Relaxed structures: Sb2OSSe

In Sb2OSSe, a fraction x of the Se atoms was replaced by Te. Every composition used one cell of 10 atoms with 2 of these sites, and the atoms and the lattice relaxed.

Sb2OSSe (C2/m), relaxed in rev-vdW-DF2 (VASP):
{"group": "C2/m", "cell": {"a": 11.152, "b": 4.083, "c": 10.288, "beta": 104.32}, "sites": [["O", "4i", 0.2492, 0, 0.0693], ["S", "4i", 0.1638, 0.5, 0.5897], ["Sb", "4i", 0.1104, 0, 0.3879], ["Sb", "4i", 0.2032, 0, 0.8635], ["Se", "4i", 0.0734, 0.5, 0.1893]]}

Sb4O2S2TeSe (Cm), relaxed in rev-vdW-DF2 (VASP):
{"group": "Cm", "cell": {"a": 11.456, "b": 4.116, "c": 10.373, "beta": 104.26}, "sites": [["O", "2a", 0.2515, 0, 0.0659], ["O", "2a", 0.2556, 0.5, 0.9292], ["S", "2a", 0.1698, 0.5, 0.5979], ["S", "2a", 0.329, 0, 0.4111], ["Sb", "2a", 0.1109, 0, 0.4005], ["Sb", "2a", 0.2104, 0, 0.8621], ["Sb", "2a", 0.2967, 0.5, 0.1328], ["Sb", "2a", 0.3877, 0.5, 0.6106], ["Se", "2a", 0.4286, 0, 0.808], ["Te", "2a", 0.0598, 0.5, 0.1819]]}

Sb2OSTe (C2/m), relaxed in rev-vdW-DF2 (VASP):
{"group": "C2/m", "cell": {"a": 11.689, "b": 4.145, "c": 10.442, "beta": 103.46}, "sites": [["O", "4i", 0.2467, 0, 0.0675], ["S", "4i", 0.1766, 0.5, 0.5989], ["Sb", "4i", 0.1128, 0, 0.404], ["Sb", "4i", 0.211, 0, 0.8662], ["Te", "4i", 0.0558, 0.5, 0.1875]]}
